Relaxed structures: Pbcn Mo2C(010) on F-43m BAs(110)

2 cells of Mo2C(010) on 3 of BAs(110), with [100] along [001]; the film is strained by +1.3% and −2.6% in the plane and +0.8% along its normal. The learned potential PET-MAD placed the film on the substrate, for up to three pairs of terminations. DFT then relaxed up to 6 Å on each side of the interface, with the rest of the substrate held and the rest of the film rigid, and the same atoms of each slab alone.

The interface (42 As, 42 B, 16 C and 32 Mo atoms), relaxed in r2SCAN+rVV10:
132
Lattice="0 4.7805 0 -10.1409 0 0 0 0 48" pbc="T T F"
As -6.764 1.116 6.727
As -3.384 1.116 6.727
As -0.003 1.116 6.727
B -8.454 2.119 7.254
B -5.073 2.119 7.254
B -1.693 2.119 7.254
As -8.451 3.611 8.569
As -5.071 3.611 8.569
As -1.69 3.611 8.569
B -6.762 4.776 8.553
B -3.381 4.776 8.553
B -0.001 4.776 8.553
As -10.138 1.188 10.255
As -6.758 1.188 10.255
As -3.378 1.188 10.255
B -8.448 2.383 10.271
B -5.068 2.383 10.271
B -1.688 2.383 10.271
B -6.761 0 11.947
B -3.38 0 11.947
B 0 0 11.947
As -8.451 3.585 11.947
As -5.07 3.585 11.947
As -1.69 3.585 11.947
As -6.761 1.195 13.637
As -3.38 1.195 13.637
As 0 1.195 13.637
B -8.451 2.39 13.637
B -5.07 2.39 13.637
B -1.69 2.39 13.637
B -6.761 0 15.327
B -3.38 0 15.327
B 0 0 15.327
As -8.451 3.585 15.327
As -5.07 3.585 15.327
As -1.69 3.585 15.327
As -6.761 1.195 17.017
As -3.38 1.195 17.017
As 0 1.195 17.017
B -8.451 2.39 17.017
B -5.07 2.39 17.017
B -1.69 2.39 17.017
B -6.761 0 18.707
B -3.38 0 18.707
B 0 0 18.707
As -8.451 3.585 18.707
As -5.07 3.585 18.707
As -1.69 3.585 18.707
As -6.761 1.195 20.398
As -3.38 1.195 20.398
As 0 1.195 20.398
B -8.451 2.39 20.398
B -5.07 2.39 20.398
B -1.69 2.39 20.398
B -6.761 0 22.088
B -3.38 0 22.088
B 0 0 22.088
As -8.451 3.585 22.088
As -5.07 3.585 22.088
As -1.69 3.585 22.088
As -6.761 1.195 23.778
As -3.38 1.195 23.778
As 0 1.195 23.778
B -8.451 2.39 23.778
B -5.07 2.39 23.778
B -1.69 2.39 23.778
As -5.063 3.642 25.405
B -0.011 4.732 25.44
B -6.752 0.01 25.479
B -3.371 0.011 25.48
As -8.439 3.582 25.458
As -1.702 3.552 25.491
B -5.05 2.484 27.015
As -10.134 1.099 27.125
B -8.456 2.298 27.057
As -6.693 1.236 27.172
As -3.439 1.231 27.172
B -1.673 2.346 27.203
B -10.064 0.056 28.898
As -8.701 3.148 28.854
As -5.073 3.419 28.851
B -6.048 0.498 29.047
B -4.188 0.526 28.975
As -1.436 3.372 28.994
C -6.683 0.664 30.501
Mo -0.006 1.821 30.639
C -1.644 0.71 30.747
Mo -4.963 1.75 30.728
Mo -3.204 4.283 30.674
Mo -8.471 4.474 30.79
C -9.224 3.054 32.125
C -4.14 3.1 32.14
Mo -7.509 1.861 32.153
Mo -5.833 4.283 32.227
Mo -2.494 1.819 32.278
Mo -0.76 4.3 32.305
Mo -10.066 1.832 33.651
Mo -5.013 1.833 33.661
C -1.614 3.047 33.74
C -6.684 3.056 33.694
Mo -8.355 4.271 33.684
Mo -3.304 4.287 33.688
C -9.217 0.674 35.221
C -4.161 0.68 35.226
Mo -7.537 1.881 35.209
Mo -2.477 1.891 35.236
Mo -5.844 4.246 35.21
Mo -0.76 4.247 35.229
C -6.685 0.676 36.725
C -1.615 0.676 36.725
Mo -10.074 1.896 36.716
Mo -5.004 1.896 36.716
Mo -8.365 4.236 36.717
Mo -3.295 4.236 36.717
C -9.223 3.069 38.242
C -4.152 3.069 38.242
Mo -7.547 1.856 38.265
Mo -2.476 1.856 38.265
Mo -5.83 4.277 38.269
Mo -0.76 4.277 38.269
Mo -10.076 1.835 39.722
Mo -5.006 1.835 39.722
Mo -8.367 4.297 39.727
Mo -3.296 4.297 39.727
C -6.689 3.062 39.798
C -1.619 3.062 39.798
Mo -7.535 1.67 41.114
Mo -2.464 1.67 41.114
Mo -5.838 4.451 41.114
Mo -0.768 4.451 41.114
C -9.227 0.68 41.328
C -4.157 0.68 41.328

The strained slab of Pbcn Mo2C(010) alone (16 C and 32 Mo atoms), relaxed in r2SCAN+rVV10:
48
Lattice="0 4.7805 0 -10.1409 0 0 0 0 24" pbc="T T F"
C -6.676 0.684 6.609
C -1.606 0.684 6.609
Mo -10.038 1.631 6.796
Mo -4.968 1.631 6.796
Mo -8.381 4.51 6.797
Mo -3.311 4.51 6.797
C -9.21 3.071 8.098
C -4.14 3.071 8.098
Mo -7.538 1.83 8.281
Mo -2.468 1.83 8.281
Mo -5.811 4.314 8.28
Mo -0.741 4.314 8.28
Mo -10.071 1.84 9.674
Mo -5 1.84 9.674
C -6.675 3.072 9.736
C -1.605 3.072 9.736
Mo -8.35 4.304 9.675
Mo -3.279 4.304 9.674
C -9.21 0.682 11.243
C -4.14 0.682 11.243
Mo -7.529 1.896 11.248
Mo -2.459 1.896 11.248
Mo -5.822 4.25 11.246
Mo -0.751 4.25 11.246
Mo -10.064 1.903 12.742
Mo -4.994 1.903 12.742
Mo -8.355 4.242 12.743
Mo -3.285 4.242 12.743
C -6.675 0.683 12.751
C -1.605 0.683 12.751
Mo -7.536 1.863 14.291
Mo -2.466 1.863 14.291
C -9.213 3.075 14.268
C -4.142 3.075 14.268
Mo -5.82 4.284 14.295
Mo -0.75 4.284 14.295
Mo -10.066 1.842 15.748
Mo -4.996 1.842 15.748
C -6.679 3.068 15.824
C -1.609 3.068 15.824
Mo -8.356 4.304 15.754
Mo -3.286 4.304 15.754
Mo -7.524 1.677 17.14
Mo -2.454 1.677 17.14
Mo -5.828 4.458 17.14
Mo -0.758 4.458 17.14
C -9.217 0.687 17.354
C -4.146 0.687 17.354

The interface (42 As, 42 B, 16 C and 32 Mo atoms), relaxed in r2SCAN+rVV10:
132
Lattice="0 4.7805 0 -10.1409 0 0 0 0 48" pbc="T T F"
As -6.764 1.116 6.662
As -3.384 1.116 6.662
As -0.003 1.116 6.662
B -8.454 2.119 7.189
B -5.073 2.119 7.189
B -1.693 2.119 7.189
As -8.451 3.611 8.504
As -5.071 3.611 8.504
As -1.69 3.611 8.504
B -6.762 4.776 8.488
B -3.381 4.776 8.488
B -0.001 4.776 8.488
As -10.138 1.188 10.19
As -6.758 1.188 10.19
As -3.378 1.188 10.19
B -8.448 2.383 10.207
B -5.068 2.383 10.207
B -1.688 2.383 10.207
B -6.761 0 11.882
B -3.38 0 11.882
B 0 0 11.882
As -8.451 3.585 11.882
As -5.07 3.585 11.882
As -1.69 3.585 11.882
As -6.761 1.195 13.572
As -3.38 1.195 13.572
As 0 1.195 13.572
B -8.451 2.39 13.572
B -5.07 2.39 13.572
B -1.69 2.39 13.572
B -6.761 0 15.262
B -3.38 0 15.262
B 0 0 15.262
As -8.451 3.585 15.262
As -5.07 3.585 15.262
As -1.69 3.585 15.262
As -6.761 1.195 16.952
As -3.38 1.195 16.952
As 0 1.195 16.952
B -8.451 2.39 16.952
B -5.07 2.39 16.952
B -1.69 2.39 16.952
B -6.761 0 18.642
B -3.38 0 18.642
B 0 0 18.642
As -8.451 3.585 18.642
As -5.07 3.585 18.642
As -1.69 3.585 18.642
As -6.761 1.195 20.333
As -3.38 1.195 20.333
As 0 1.195 20.333
B -8.451 2.39 20.333
B -5.07 2.39 20.333
B -1.69 2.39 20.333
B -6.761 0 22.023
B -3.38 0 22.023
B 0 0 22.023
As -8.451 3.585 22.023
As -5.07 3.585 22.023
As -1.69 3.585 22.023
As -6.761 1.195 23.713
As -3.38 1.195 23.713
As 0 1.195 23.713
B -8.451 2.39 23.713
B -5.07 2.39 23.713
B -1.69 2.39 23.713
As -1.692 3.645 25.346
B -3.382 0.019 25.426
B -0.004 0.022 25.425
As -8.46 3.586 25.397
As -5.051 3.558 25.417
B -6.746 4.727 25.365
As -6.758 1.1 27.031
B -8.423 2.308 27.002
B -1.71 2.498 26.966
As -3.324 1.243 27.133
As -0.056 1.254 27.127
B -5.088 2.356 27.12
As -8.031 3.103 28.806
As -1.703 3.464 28.788
B -6.795 0.152 28.861
As -5.323 3.428 28.891
B -0.689 0.509 28.996
B -2.6 0.55 28.97
C -0.046 0.719 30.439
C -5.071 0.684 30.631
Mo -6.671 1.821 30.588
Mo -1.727 1.826 30.676
Mo -3.547 4.207 30.671
Mo -8.6 4.317 30.768
C -2.591 0.635 32.136
C -7.662 0.744 32.118
Mo -9.377 1.934 32.055
Mo -0.891 4.243 32.145
Mo -4.277 1.845 32.195
Mo -5.991 4.255 32.178
C -0.046 3.056 33.648
Mo -1.727 1.836 33.683
Mo -6.813 1.857 33.665
C -5.129 3.07 33.687
Mo -8.505 4.291 33.662
Mo -3.455 4.295 33.69
Mo -9.35 1.848 35.138
Mo -4.264 1.839 35.148
Mo -5.992 4.304 35.146
Mo -0.899 4.294 35.14
C -7.672 3.07 35.158
C -2.582 3.07 35.158
C -5.124 0.679 36.694
C -0.054 0.679 36.694
Mo -6.81 1.899 36.691
Mo -1.739 1.899 36.691
Mo -8.508 4.242 36.685
Mo -3.438 4.242 36.685
C -7.659 0.675 38.168
C -2.589 0.675 38.168
Mo -9.35 1.904 38.175
Mo -4.28 1.904 38.175
Mo -5.965 4.235 38.174
Mo -0.894 4.235 38.174
Mo -6.794 1.796 39.751
Mo -1.724 1.796 39.751
C -5.119 3.069 39.771
C -0.049 3.069 39.771
Mo -8.514 4.341 39.754
Mo -3.444 4.341 39.754
Mo -9.169 1.797 40.98
Mo -4.098 1.797 40.98
Mo -6.136 4.34 40.983
Mo -1.066 4.34 40.983
C -7.655 3.07 41.332
C -2.584 3.07 41.332

The strained slab of Pbcn Mo2C(010) alone (16 C and 32 Mo atoms), relaxed in r2SCAN+rVV10:
48
Lattice="0 4.7805 0 -10.1409 0 0 0 0 24" pbc="T T F"
C -10.124 0.792 6.642
C -5.054 0.792 6.642
Mo -6.577 2.073 6.949
Mo -1.506 2.074 6.949
Mo -8.602 4.291 6.949
Mo -3.531 4.291 6.949
C -7.589 0.792 8.153
C -2.519 0.792 8.153
Mo -9.253 2.073 8.158
Mo -4.183 2.073 8.158
Mo -5.925 4.291 8.158
Mo -0.854 4.291 8.158
C -10.125 3.183 9.729
C -5.054 3.183 9.729
Mo -6.753 1.927 9.768
Mo -1.682 1.927 9.768
Mo -8.426 4.438 9.768
Mo -3.356 4.438 9.768
Mo -9.284 1.966 11.245
Mo -4.214 1.966 11.245
C -7.589 3.182 11.224
C -2.518 3.182 11.224
Mo -5.894 4.399 11.245
Mo -0.824 4.399 11.245
C -10.125 0.792 12.779
C -5.055 0.792 12.779
Mo -6.74 2.012 12.776
Mo -1.67 2.012 12.776
Mo -8.438 4.356 12.769
Mo -3.368 4.356 12.769
C -7.59 0.788 14.252
C -2.519 0.788 14.252
Mo -9.28 2.017 14.26
Mo -4.21 2.017 14.26
Mo -5.895 4.348 14.258
Mo -0.825 4.348 14.258
Mo -6.724 1.909 15.835
Mo -1.654 1.909 15.835
Mo -8.445 4.454 15.838
Mo -3.374 4.454 15.838
C -10.12 3.182 15.856
C -5.049 3.182 15.856
Mo -9.099 1.91 17.064
Mo -4.029 1.91 17.064
Mo -6.067 4.454 17.067
Mo -0.996 4.454 17.067
C -7.585 3.183 17.417
C -2.515 3.183 17.417
